Relaxed surfaces of AuAlTe2 (I-42d)

Miller indices refer to the conventional cell with roughly a = 6.2 Å, c = 12.0 Å. A slab's termination, or an adsorbate's site, needn't be the most stable one. Unless it was free, the lattice is the bulk crystal's, which may come from another functional.

A (110) slab (4 Al, 4 Au and 8 Te atoms), relaxed in r2SCAN+rVV10 with the first 8 atoms held:
16
Lattice="7.5197 0 0 -2.3556 7.1412 0 0 0 20.9832" pbc="T T F"
Te 0.09 2.724 9.333
Au 0 0 9.39
Al 2.582 3.571 9.39
Te 2.605 6.202 9.447
Te 3.783 2.632 11.536
Al 3.76 0 11.593
Au -1.178 3.571 11.593
Te -1.088 6.295 11.65
Te -1.283 6.532 6.871
Te 3.87 3.009 7.204
Au 3.312 0.422 7.804
Al 5.954 4.341 8.104
Al 7.132 0.77 12.879
Au 2.134 3.993 13.179
Te 2.692 6.58 13.779
Te -0.105 2.962 14.112

A (110) slab with CO added as an adsorbate (4 Al, 4 Au, 1 C, 1 O and 8 Te atoms), relaxed in r2SCAN+rVV10 with the first 8 atoms held:
18
Lattice="7.5197 0 0 -2.3556 7.1412 0 0 0 20.9832" pbc="T T F"
Te -1.283 6.532 5.621
Te 3.87 3.009 5.954
Au 3.312 0.422 6.554
Al 5.954 4.341 6.854
Au 0 0 8.14
Te 0.09 2.724 8.083
Al 2.582 3.571 8.14
Te 2.605 6.202 8.197
Te 3.802 2.646 10.285
Te -1.084 6.201 10.449
Al 1.39 7.13 10.366
Au -0.919 3.036 10.615
Al 7.138 0.714 11.639
Te 2.718 6.547 12.5
Au 2.778 3.291 12.791
Te 0.187 2.813 13.035
C 4.064 3.437 14.257
O 4.65 3.549 15.224
